Relaxed structures from a DFT study of the fcc Cu(111) / 15 atomic planes of Ta-terminated rock-salt TaN(111) / fcc Cu(111) junction

They can include metastable forms and reference structures, such as a clean host or a free molecule. Learned potentials proposed many of the starting structures, and made any amorphous part.

The stack (Cu130N63Ta72), relaxed in r2SCAN under constraints:
265
Lattice="9.1866 0 0 -4.5933 7.9558 0 0 0 53" pbc="T T F"
Cu 5.3 0.204 6.5
Cu 2.827 0.816 6.5
Cu 0.353 1.428 6.5
Cu 7.067 2.04 6.5
Cu 4.593 2.652 6.5
Cu 2.12 3.264 6.5
Cu -0.353 3.876 6.5
Cu 6.36 4.488 6.5
Cu 3.887 5.1 6.5
Cu 1.413 5.712 6.5
Cu -1.06 6.324 6.5
Cu -3.533 6.936 6.5
Cu 3.18 7.548 6.5
Cu 1.413 0.408 8.553
Cu 8.127 1.02 8.553
Cu 5.653 1.632 8.553
Cu 3.18 2.244 8.553
Cu 0.707 2.856 8.553
Cu -1.767 3.468 8.553
Cu 4.947 4.08 8.553
Cu 2.473 4.692 8.553
Cu 0 5.304 8.553
Cu -2.473 5.916 8.553
Cu 4.24 6.528 8.553
Cu 1.767 7.14 8.553
Cu -0.707 7.752 8.553
Cu 6.704 0.603 10.635
Cu 4.235 1.214 10.639
Cu 1.772 1.807 10.567
Cu -0.732 2.442 10.563
Cu 5.98 3.057 10.61
Cu 3.549 3.671 10.584
Cu 1.067 4.292 10.567
Cu -1.435 4.899 10.586
Cu 5.297 5.496 10.6
Cu 2.84 6.125 10.608
Cu 0.349 6.727 10.638
Cu -2.119 7.312 10.611
Cu 4.585 7.917 10.574
Cu 0.294 1.379 12.518
Cu 2.152 3.224 12.538
Cu -0.35 3.909 12.538
Cu 5.289 0.205 12.73
Cu 2.773 0.706 12.663
Cu 6.997 2.117 12.655
Cu 4.531 2.644 12.737
Cu 6.346 4.509 12.685
Cu 3.914 5.076 12.678
Cu 1.515 5.72 12.652
Cu -1.032 6.264 12.728
Cu -3.57 6.896 12.672
Cu 3.188 7.588 12.726
Cu 0.694 2.792 14.357
Cu 0.953 0.369 14.744
Cu 7.91 1.372 14.747
Cu -1.551 3.837 14.745
Cu 2.693 4.308 14.738
Cu 0.432 5.238 14.732
Cu 5.473 1.671 14.838
Cu 2.948 1.882 14.751
Cu -2.548 6.082 14.826
Cu 4.081 6.381 14.817
Cu 1.85 7.265 14.833
Cu -0.653 7.574 14.82
Cu 5.127 4.051 14.859
Ta 0.726 2.97 16.812
Ta 2.307 0.265 16.929
Ta -0.809 5.619 16.918
Ta 5.268 0.226 17.031
Ta 8.307 0.184 16.976
Ta 6.811 2.817 16.963
Ta 3.765 2.893 16.97
Ta 2.17 5.589 16.953
Ta 5.264 5.585 17.064
N -0.7 2.019 18.141
N -2.326 4.652 18.081
N 2.121 2.006 18.177
N -3.832 7.442 18.233
N 5.217 2.048 18.326
N 0.645 4.644 18.296
N 3.695 4.609 18.282
N 2.205 7.32 18.34
N -0.898 7.298 18.359
Ta 6.871 1.276 19.465
Ta -0.993 3.712 19.483
Ta 3.849 6.418 19.457
Ta 3.605 1.199 19.569
Ta 2.183 3.666 19.557
Ta 5.372 3.875 19.572
Ta -2.499 6.301 19.565
Ta 0.664 1.146 19.654
Ta 0.678 6.468 19.662
N 5.267 0.378 20.727
N 2.276 5.505 20.728
N 2.283 0.093 20.806
N 8.151 0.144 20.804
N 0.586 3.084 20.816
N -0.836 5.518 20.758
N 3.816 2.968 20.852
N 6.701 2.819 20.973
N 5.07 5.537 20.978
Ta -0.79 1.955 22.03
Ta 2.135 1.985 22.002
Ta -2.412 4.709 21.98
Ta -3.964 7.415 22.045
Ta 2.021 7.223 22.116
Ta -0.76 7.294 22.137
Ta 0.697 4.771 22.178
Ta 5.136 1.916 22.284
Ta 3.547 4.629 22.279
N 6.862 1.096 23.295
N 5.312 3.82 23.301
N 0.644 1.118 23.425
N -0.921 3.784 23.359
N -2.442 6.427 23.375
N 3.721 6.538 23.357
N 3.441 1.013 23.495
N 1.932 3.585 23.505
N 0.486 6.36 23.655
Ta 5.204 0.333 24.604
Ta 3.685 2.904 24.581
Ta 2.199 5.466 24.592
Ta 6.713 2.845 24.728
Ta 5.187 5.483 24.726
Ta 8.248 0.278 24.784
Ta 0.403 2.757 24.831
Ta 1.953 0.124 24.853
Ta -1.116 5.445 24.877
N 2.172 2.03 25.915
N 0.636 4.644 25.857
N -0.882 7.344 25.885
N 5.075 1.963 26.021
N 3.569 4.57 26.018
N 2.038 7.254 25.962
N 7.96 1.867 26.241
N 6.445 4.468 26.206
N 4.898 7.105 26.169
Ta 0.536 1.049 27.174
Ta -0.974 3.748 27.223
Ta -2.531 6.391 27.19
Ta 0.456 6.306 27.335
Ta 3.544 1.018 27.374
Ta 1.972 3.727 27.372
Ta 3.328 6.234 27.446
Ta 6.4 0.944 27.466
Ta 4.877 3.581 27.457
N 8.167 0.175 28.447
N 5.11 5.498 28.447
N 6.646 2.85 28.481
N 1.875 0.08 28.642
N 0.346 2.732 28.64
N -1.196 5.395 28.65
N 3.245 2.646 28.818
N 0.208 7.928 28.846
N 1.723 5.32 28.879
Ta 7.9 1.772 29.942
Ta 5.019 1.906 29.851
Ta 3.504 4.541 29.855
Ta 6.343 4.461 29.949
Ta 4.812 7.095 29.945
Ta 1.977 7.214 29.874
Ta 1.677 1.747 30.073
Ta 0.157 4.414 30.1
Ta -1.366 7.04 30.089
N 3.444 0.996 31.072
N 1.93 3.634 31.072
N 0.388 6.315 31.131
N 6.31 0.89 31.347
N 0.101 0.837 31.43
N -1.448 3.461 31.4
N 4.802 3.525 31.369
N -2.963 6.144 31.412
N 3.255 6.187 31.377
Ta 1.841 0.069 32.478
Ta 3.129 2.568 32.524
Ta 0.305 2.729 32.5
Ta 1.593 5.193 32.527
Ta -1.233 5.342 32.481
Ta 0.055 7.918 32.549
Ta 7.767 0.018 32.707
Ta 6.288 2.587 32.711
Ta 4.752 5.275 32.683
N 3.168 4.365 33.814
N 6.395 4.436 33.836
N 1.608 6.962 33.816
N 4.844 7.126 33.785
N 1.614 1.748 33.919
N 4.696 1.742 33.874
N 7.973 1.857 33.857
N 0.073 4.373 33.946
N -1.44 6.971 33.9
Ta 3.206 0.848 35.042
Ta 6.336 0.837 35.055
Ta 4.736 3.536 35.11
Ta 1.7 3.564 35.128
Ta 0.151 6.188 35.144
Ta 3.242 6.177 35.072
Ta 0.132 0.805 35.177
Ta -3.001 6.135 35.163
Ta -1.46 3.482 35.265
Cu 4.428 0.018 37.235
Cu 3.413 2.357 37.23
Cu 2.058 7.089 37.247
Cu 1.883 0.348 37.273
Cu 5.861 2.104 37.268
Cu 0.877 2.572 37.319
Cu 3.096 4.732 37.263
Cu -1.632 6.025 37.327
Cu 4.588 6.81 37.298
Cu 8.063 1.129 37.39
Cu 5.591 4.546 37.364
Cu 0.673 5.015 37.375
Cu -1.325 3.604 37.728
Cu 5.763 0.375 39.341
Cu 3.268 0.923 39.356
Cu 0.748 1.444 39.439
Cu 4.966 2.842 39.397
Cu 2.498 3.362 39.352
Cu 4.316 5.245 39.419
Cu 1.891 5.817 39.416
Cu -0.512 6.445 39.422
Cu -3.067 7.005 39.376
Cu 3.587 7.646 39.432
Cu 7.446 2.153 39.562
Cu 0.129 3.954 39.568
Cu -2.387 4.662 39.561
Cu 4.676 1.34 41.444
Cu 0.445 0.093 41.484
Cu 7.145 0.707 41.507
Cu 2.21 1.946 41.452
Cu -0.261 2.54 41.527
Cu 6.418 3.182 41.524
Cu 3.954 3.787 41.469
Cu 1.525 4.409 41.509
Cu -0.96 5.027 41.523
Cu 5.718 5.637 41.512
Cu 3.267 6.235 41.496
Cu 0.808 6.864 41.475
Cu -1.675 7.461 41.452
Cu 1.856 0.531 43.536
Cu -0.617 1.143 43.536
Cu 6.096 1.755 43.536
Cu 3.623 2.367 43.536
Cu 1.15 2.979 43.536
Cu -1.324 3.59 43.536
Cu 5.39 4.202 43.536
Cu 2.916 4.814 43.536
Cu 0.443 5.426 43.536
Cu -2.03 6.038 43.536
Cu 4.683 6.65 43.536
Cu 2.21 7.262 43.536
Cu -0.264 7.874 43.536
Cu 5.743 0.327 45.589
Cu 3.27 0.939 45.589
Cu 0.796 1.551 45.589
Cu 7.51 2.163 45.589
Cu 5.036 2.775 45.589
Cu 2.563 3.386 45.589
Cu 0.09 3.998 45.589
Cu -2.384 4.61 45.589
Cu 4.33 5.222 45.589
Cu 1.856 5.834 45.589
Cu -0.617 6.446 45.589
Cu -3.09 7.058 45.589
Cu 3.623 7.67 45.589

The stack (Cu130N63Ta72), relaxed in r2SCAN under constraints:
265
Lattice="9.1866 0 0 -4.5933 7.9558 0 0 0 53" pbc="T T F"
Cu 5.3 0.204 6.5
Cu 2.827 0.816 6.5
Cu 0.353 1.428 6.5
Cu 7.067 2.04 6.5
Cu 4.593 2.652 6.5
Cu 2.12 3.264 6.5
Cu -0.353 3.876 6.5
Cu 6.36 4.488 6.5
Cu 3.887 5.1 6.5
Cu 1.413 5.712 6.5
Cu -1.06 6.324 6.5
Cu -3.533 6.936 6.5
Cu 3.18 7.548 6.5
Cu 1.413 0.408 8.553
Cu 8.127 1.02 8.553
Cu 5.653 1.632 8.553
Cu 3.18 2.244 8.553
Cu 0.707 2.856 8.553
Cu -1.767 3.468 8.553
Cu 4.947 4.08 8.553
Cu 2.473 4.692 8.553
Cu 0 5.304 8.553
Cu -2.473 5.916 8.553
Cu 4.24 6.528 8.553
Cu 1.767 7.14 8.553
Cu -0.707 7.752 8.553
Cu 6.684 0.61 10.613
Cu 4.252 1.224 10.587
Cu 1.771 1.845 10.567
Cu -0.731 2.452 10.587
Cu 6.001 3.049 10.602
Cu 3.544 3.678 10.607
Cu 1.053 4.282 10.637
Cu -1.415 4.866 10.613
Cu 5.29 5.47 10.574
Cu 2.816 6.113 10.637
Cu 0.346 6.724 10.642
Cu -2.117 7.316 10.569
Cu 4.566 7.95 10.565
Cu 2.847 0.777 12.543
Cu 0.352 1.464 12.539
Cu -3.597 6.884 12.52
Cu 2.213 3.276 12.65
Cu 5.23 0.2 12.744
Cu 7.047 2.065 12.688
Cu 4.613 2.632 12.68
Cu -0.328 3.82 12.729
Cu 6.32 4.449 12.678
Cu 3.891 5.137 12.726
Cu 1.401 5.717 12.732
Cu -1.116 6.216 12.667
Cu 3.107 7.629 12.661
Cu 1.383 0.338 14.362
Cu 8.335 1.384 14.746
Cu 3.399 1.856 14.74
Cu 1.138 2.782 14.735
Cu 4.015 6.864 14.749
Cu -1.834 3.635 14.831
Cu 4.793 3.931 14.826
Cu 2.557 4.805 14.833
Cu 0.061 5.126 14.826
Cu -2.932 5.876 14.754
Cu 1.581 7.18 14.842
Cu -0.947 7.389 14.759
Cu 5.833 1.606 14.864
Ta 1.453 0.517 16.816
Ta -0.093 3.164 16.923
Ta -1.567 5.766 16.935
Ta 4.486 0.44 16.97
Ta 7.529 0.36 16.966
Ta 2.89 3.137 16.957
Ta 1.396 5.73 17.033
Ta 4.433 5.691 16.983
Ta 5.988 3.133 17.07
N 7.58 2.191 18.082
N 4.616 7.529 18.145
N 6.075 4.994 18.238
N -1.747 7.51 18.185
N 1.366 2.19 18.3
N 4.412 2.15 18.288
N 2.922 4.864 18.344
N 1.335 7.551 18.333
N -0.172 4.85 18.362
Ta -0.27 1.267 19.493
Ta 4.571 3.96 19.45
Ta 2.992 6.777 19.454
Ta 2.897 1.205 19.57
Ta 6.092 1.422 19.583
Ta -1.772 3.847 19.56
Ta -0.279 6.704 19.586
Ta 1.394 4.011 19.661
Ta -3.213 6.65 19.663
N 2.992 3.064 20.72
N 1.398 5.869 20.716
N 1.296 0.624 20.836
N -0.117 3.073 20.784
N -1.601 5.588 20.82
N 4.278 5.65 20.797
N 4.544 0.521 20.859
N 7.434 0.35 20.971
N 5.799 3.109 20.977
Ta 7.482 2.24 21.969
Ta -1.726 7.496 22.01
Ta 2.753 4.783 22.125
Ta -0.035 4.855 22.15
Ta 5.933 4.983 22.069
Ta 4.525 7.444 22.055
Ta 1.435 2.318 22.184
Ta 4.256 2.197 22.271
Ta 1.274 7.391 22.273
N 6.009 1.356 23.26
N 2.995 6.606 23.348
N -0.192 1.325 23.363
N -1.718 3.975 23.372
N 4.449 4.08 23.374
N -3.216 6.64 23.444
N 2.677 1.134 23.517
N -0.43 6.532 23.505
N 1.211 3.901 23.658
Ta 4.433 0.457 24.607
Ta 2.928 3.015 24.603
Ta 1.318 5.83 24.603
Ta 7.408 0.445 24.729
Ta 5.925 3.001 24.726
Ta 4.41 5.76 24.803
Ta 1.143 0.31 24.851
Ta -0.398 2.976 24.872
Ta -1.92 5.635 24.857
N 1.359 2.204 25.867
N -0.167 4.876 25.879
N -1.677 7.534 25.927
N 4.299 2.119 26.036
N 2.77 4.803 25.962
N 1.213 7.46 26.038
N 7.182 2.028 26.245
N 5.641 4.635 26.178
N 4.076 7.368 26.209
Ta -0.235 1.269 27.226
Ta -1.797 3.951 27.209
Ta -3.337 6.56 27.179
Ta 1.183 3.865 27.345
Ta 2.695 1.275 27.375
Ta -0.315 6.497 27.381
Ta 5.613 1.133 27.48
Ta 4.06 3.778 27.455
Ta 2.533 6.438 27.467
N 4.309 5.682 28.438
N 7.382 0.385 28.497
N 5.836 3.048 28.469
N 1.076 0.277 28.651
N -0.458 2.933 28.652
N -1.99 5.588 28.654
N 3.973 0.186 28.812
N 2.461 2.868 28.88
N 0.939 5.475 28.872
Ta 4.241 2.08 29.86
Ta 2.71 4.765 29.879
Ta 1.153 7.406 29.858
Ta 7.088 2.009 29.961
Ta 5.545 4.656 29.951
Ta 4.039 7.26 29.955
Ta 0.895 1.964 30.105
Ta -0.635 4.579 30.099
Ta -2.19 7.25 30.08
N 2.66 1.184 31.091
N 1.141 3.851 31.112
N -0.43 6.503 31.092
N 8.477 1.02 31.411
N 5.521 1.079 31.362
N 4.004 3.714 31.37
N 6.934 3.687 31.427
N 5.451 6.329 31.437
N 2.45 6.4 31.384
Ta 1.034 0.269 32.48
Ta 2.342 2.758 32.537
Ta -0.506 2.917 32.497
Ta 0.772 5.423 32.536
Ta -2.006 5.552 32.515
Ta 3.859 0.129 32.552
Ta 6.974 0.204 32.716
Ta 5.477 2.803 32.721
Ta 3.96 5.462 32.688
N 2.356 4.566 33.811
N 0.821 7.171 33.84
N 4.046 7.324 33.792
N 0.809 1.945 33.917
N 3.9 1.917 33.88
N 7.167 2.044 33.856
N 5.61 4.64 33.852
N -2.245 7.184 33.92
N -0.717 4.554 33.964
Ta 5.538 1.038 35.067
Ta 2.398 1.053 35.056
Ta 3.935 3.729 35.115
Ta 0.907 3.752 35.14
Ta -0.642 6.384 35.145
Ta 2.45 6.368 35.08
Ta 8.523 1.005 35.19
Ta 5.379 6.331 35.168
Ta 6.928 3.662 35.271
Cu 3.634 0.215 37.238
Cu 2.621 2.55 37.244
Cu 1.088 0.539 37.284
Cu 5.067 2.303 37.278
Cu 0.088 2.764 37.33
Cu 2.306 4.924 37.27
Cu -2.423 6.218 37.325
Cu 3.79 7.004 37.308
Cu 1.262 7.282 37.253
Cu 7.267 1.322 37.401
Cu 4.801 4.741 37.368
Cu -0.116 5.21 37.378
Cu -2.111 3.799 37.732
Cu 4.972 0.571 39.345
Cu 2.475 1.115 39.365
Cu 4.174 3.035 39.41
Cu 1.708 3.557 39.364
Cu 3.524 5.437 39.427
Cu 1.1 6.01 39.423
Cu -1.304 6.638 39.424
Cu -3.86 7.197 39.385
Cu 2.795 7.841 39.444
Cu -0.044 1.638 39.452
Cu 6.655 2.351 39.571
Cu -0.661 4.149 39.576
Cu 6.008 4.854 39.566
Cu 8.835 0.288 41.496
Cu 6.347 0.904 41.517
Cu 3.879 1.535 41.454
Cu 1.413 2.142 41.463
Cu -1.058 2.738 41.538
Cu 5.62 3.378 41.534
Cu 3.156 3.984 41.481
Cu 0.727 4.606 41.519
Cu -1.758 5.224 41.531
Cu 4.921 5.832 41.52
Cu 2.469 6.431 41.506
Cu 0.01 7.06 41.481
Cu -2.472 7.656 41.46
Cu 3.526 0.117 43.547
Cu 1.053 0.729 43.547
Cu 7.766 1.341 43.547
Cu 5.293 1.953 43.547
Cu 2.82 2.565 43.547
Cu 0.346 3.177 43.547
Cu -2.127 3.789 43.547
Cu 4.586 4.401 43.547
Cu 2.113 5.013 43.547
Cu -0.36 5.625 43.547
Cu -2.833 6.237 43.547
Cu 3.88 6.849 43.547
Cu 1.406 7.461 43.547
Cu 4.94 0.525 45.6
Cu 2.466 1.137 45.6
Cu -0.007 1.749 45.6
Cu 6.706 2.361 45.6
Cu 4.233 2.973 45.6
Cu 1.76 3.585 45.6
Cu -0.713 4.197 45.6
Cu 6 4.809 45.6
Cu 3.526 5.421 45.6
Cu 1.053 6.033 45.6
Cu -1.42 6.645 45.6
Cu -3.893 7.257 45.6
Cu 2.82 7.869 45.6

The stack (Cu130N63Ta72), relaxed in r2SCAN under constraints:
265
Lattice="9.1866 0 0 -4.5933 7.9558 0 0 0 53" pbc="T T F"
Cu 5.3 0.204 6.5
Cu 2.827 0.816 6.5
Cu 0.353 1.428 6.5
Cu 7.067 2.04 6.5
Cu 4.593 2.652 6.5
Cu 2.12 3.264 6.5
Cu -0.353 3.876 6.5
Cu 6.36 4.488 6.5
Cu 3.887 5.1 6.5
Cu 1.413 5.712 6.5
Cu -1.06 6.324 6.5
Cu -3.533 6.936 6.5
Cu 3.18 7.548 6.5
Cu 1.413 0.408 8.553
Cu 8.127 1.02 8.553
Cu 5.653 1.632 8.553
Cu 3.18 2.244 8.553
Cu 0.707 2.856 8.553
Cu -1.767 3.468 8.553
Cu 4.947 4.08 8.553
Cu 2.473 4.692 8.553
Cu 0 5.304 8.553
Cu -2.473 5.916 8.553
Cu 4.24 6.528 8.553
Cu 1.767 7.14 8.553
Cu -0.707 7.752 8.553
Cu 6.711 0.6 10.638
Cu 4.244 1.195 10.569
Cu 1.74 1.831 10.57
Cu -0.729 2.444 10.618
Cu 6.025 3.063 10.586
Cu 3.544 3.681 10.567
Cu 1.037 4.292 10.576
Cu -1.418 4.89 10.595
Cu 5.316 5.52 10.609
Cu 2.828 6.116 10.634
Cu 0.354 6.704 10.612
Cu -2.13 7.317 10.585
Cu 4.588 7.953 10.647
Cu 2.774 0.787 12.54
Cu 4.623 2.608 12.539
Cu 2.118 3.317 12.528
Cu 5.259 0.099 12.668
Cu 0.29 1.509 12.687
Cu 7 2.022 12.732
Cu -0.364 3.912 12.664
Cu 6.39 4.473 12.678
Cu 3.996 5.107 12.651
Cu 1.445 5.663 12.719
Cu -1.097 6.301 12.672
Cu 3.179 7.539 12.732
Cu -3.512 6.983 12.751
Cu 3.141 2.24 14.368
Cu 0.901 3.244 14.739
Cu 5.191 3.657 14.725
Cu 2.919 4.647 14.739
Cu 1.178 0.768 14.813
Cu 7.916 1.035 14.838
Cu 5.378 1.239 14.785
Cu -1.582 3.415 14.799
Cu -0.087 5.481 14.811
Cu 4.341 6.634 14.846
Cu 1.819 6.937 14.827
Cu -1.188 7.727 14.751
Cu -2.621 5.752 14.861
Ta 3.213 2.15 16.832
Ta 0.094 2.165 16.943
Ta 4.683 4.842 16.947
Ta 1.639 4.887 16.927
Ta 0.203 7.538 16.943
Ta 6.291 2.22 16.98
Ta -1.374 4.824 17.022
Ta -2.922 7.486 17.022
Ta 3.163 7.538 17.028
N 3.135 3.902 18.138
N -1.309 6.58 18.19
N 4.68 6.58 18.175
N 1.703 1.418 18.28
N 4.652 1.397 18.279
N 7.851 1.376 18.345
N 0.184 3.953 18.265
N 6.277 4.02 18.321
N 1.644 6.532 18.299
Ta 6.228 0.45 19.334
Ta 0.271 0.341 19.527
Ta 3.238 5.643 19.525
Ta 3.136 0.315 19.552
Ta 4.663 3.271 19.555
Ta -2.947 5.915 19.551
Ta -1.269 3.15 19.671
Ta 1.709 3.198 19.65
Ta 0.106 5.696 19.664
N 6.259 2.196 20.631
N 3.258 2.088 20.734
N 3.199 7.567 20.715
N -1.609 4.871 20.84
N 0.275 7.626 20.83
N 0.211 2.096 20.853
N 4.778 4.999 20.973
N 1.76 5.065 20.967
N -2.967 7.641 21.035
Ta 0.11 4.065 21.961
Ta -1.328 6.66 21.95
Ta 7.738 1.409 22.138
Ta 3.209 3.894 22.106
Ta 4.849 1.492 22.15
Ta 6.212 3.838 22.159
Ta 1.773 1.507 22.29
Ta 1.819 6.848 22.267
Ta 4.623 6.786 22.255
N 3.31 0.407 23.338
N -2.897 5.764 23.312
N 0.159 5.804 23.307
N 1.586 3.402 23.448
N 3.23 5.651 23.423
N 0.146 0.593 23.479
N -1.296 3.259 23.485
N 6.211 0.581 23.616
N 4.659 3.276 23.6
Ta 3.068 2.226 24.618
Ta 0.27 2.3 24.747
Ta 6.277 2.398 24.676
Ta -2.872 7.523 24.739
Ta 3.196 7.52 24.73
Ta -1.359 5.15 24.77
Ta 1.666 5.122 24.795
Ta 4.792 5.11 24.844
Ta 0.071 7.485 24.79
N 7.802 1.437 25.93
N 3.219 3.992 25.877
N 4.703 1.459 25.952
N 0.098 4.039 25.964
N 6.347 4.063 25.996
N 1.723 1.407 26.086
N 1.687 6.995 26.178
N 4.709 6.995 26.163
N -1.406 6.897 26.26
Ta -3.027 5.848 27.232
Ta 0.223 5.83 27.234
Ta 3.185 5.814 27.239
Ta 0.122 0.849 27.416
Ta 6.276 0.84 27.417
Ta -1.384 3.165 27.403
Ta 1.702 3.3 27.361
Ta 4.74 3.253 27.364
Ta 3.249 0.814 27.495
N 3.221 7.624 28.444
N 0.181 7.624 28.477
N -2.929 7.652 28.471
N -1.389 5.129 28.605
N 1.679 5.153 28.7
N 4.721 5.152 28.691
N 3.208 2.675 28.849
N 0.165 2.68 28.851
N 6.265 2.692 28.877
Ta 1.664 1.516 29.871
Ta 4.741 1.525 29.87
Ta 7.812 1.513 29.883
Ta -1.376 7.051 29.952
Ta 1.708 7.079 29.951
Ta 4.755 7.065 29.965
Ta 0.131 4.493 30.119
Ta 3.201 4.49 30.127
Ta 6.282 4.497 30.107
N -1.384 3.332 31.084
N 1.675 3.333 31.125
N 4.743 3.338 31.119
N 0.148 0.912 31.387
N 3.205 0.907 31.357
N 6.256 0.911 31.373
N -2.893 6.364 31.446
N 0.151 6.355 31.424
N 3.218 6.359 31.435
Ta -1.377 5.207 32.508
Ta 1.681 5.224 32.465
Ta 4.762 5.227 32.469
Ta 0.126 2.828 32.572
Ta 3.213 2.787 32.583
Ta 6.292 2.837 32.562
Ta 1.699 0.129 32.737
Ta 4.699 0.114 32.732
Ta 7.782 0.143 32.735
N -1.405 6.954 33.825
N 1.668 7 33.796
N 4.73 7.021 33.79
N 1.63 2.003 33.919
N 4.817 1.973 33.903
N 6.283 4.543 33.943
N 0.142 4.556 33.935
N 3.222 4.578 33.87
N 7.816 1.994 33.954
Ta 3.216 0.969 34.983
Ta 0.174 0.921 35.095
Ta 6.31 0.916 35.081
Ta 1.714 3.711 35.168
Ta 4.692 3.661 35.166
Ta -2.963 6.324 35.18
Ta 3.209 6.321 35.155
Ta 0.153 6.351 35.174
Ta -1.375 3.671 35.265
Cu 1.846 0.439 37.237
Cu 3.356 2.461 37.232
Cu 4.349 0.114 37.253
Cu 8.04 1.193 37.333
Cu 5.811 2.179 37.276
Cu 0.807 2.667 37.308
Cu 3.031 4.846 37.326
Cu 4.557 6.911 37.329
Cu 1.981 7.18 37.313
Cu 5.526 4.657 37.392
Cu 0.581 5.094 37.388
Cu -1.685 6.085 37.377
Cu -1.431 3.643 37.736
Cu 5.677 0.455 39.373
Cu 3.196 1.012 39.364
Cu 0.682 1.513 39.423
Cu 4.905 2.927 39.403
Cu 2.427 3.432 39.361
Cu 1.819 5.881 39.444
Cu -3.115 7.09 39.38
Cu 3.508 7.721 39.44
Cu 4.258 5.334 39.454
Cu -0.571 6.53 39.452
Cu 7.388 2.199 39.565
Cu 0.049 4.02 39.567
Cu -2.441 4.736 39.583
Cu 0.382 0.172 41.49
Cu 7.081 0.783 41.525
Cu 4.61 1.423 41.461
Cu 2.141 2.023 41.462
Cu -0.323 2.617 41.536
Cu 6.361 3.253 41.533
Cu 3.891 3.865 41.484
Cu 1.459 4.48 41.52
Cu -1.018 5.105 41.54
Cu 5.662 5.718 41.529
Cu 3.203 6.314 41.515
Cu 0.749 6.943 41.499
Cu -1.737 7.542 41.469
Cu 4.272 0.001 43.552
Cu 1.798 0.613 43.552
Cu -0.675 1.225 43.552
Cu 6.038 1.837 43.552
Cu 3.565 2.449 43.552
Cu 1.092 3.061 43.552
Cu -1.382 3.673 43.552
Cu 5.332 4.285 43.552
Cu 2.858 4.897 43.552
Cu 0.385 5.509 43.552
Cu -2.088 6.121 43.552
Cu 4.625 6.733 43.552
Cu 2.152 7.345 43.552
Cu 5.685 0.409 45.605
Cu 3.212 1.021 45.605
Cu 0.738 1.633 45.605
Cu 7.452 2.245 45.605
Cu 4.978 2.857 45.605
Cu 2.505 3.469 45.605
Cu 0.032 4.081 45.605
Cu -2.442 4.693 45.605
Cu 4.272 5.305 45.605
Cu 1.798 5.917 45.605
Cu -0.675 6.529 45.605
Cu -3.148 7.141 45.605
Cu 3.565 7.753 45.605
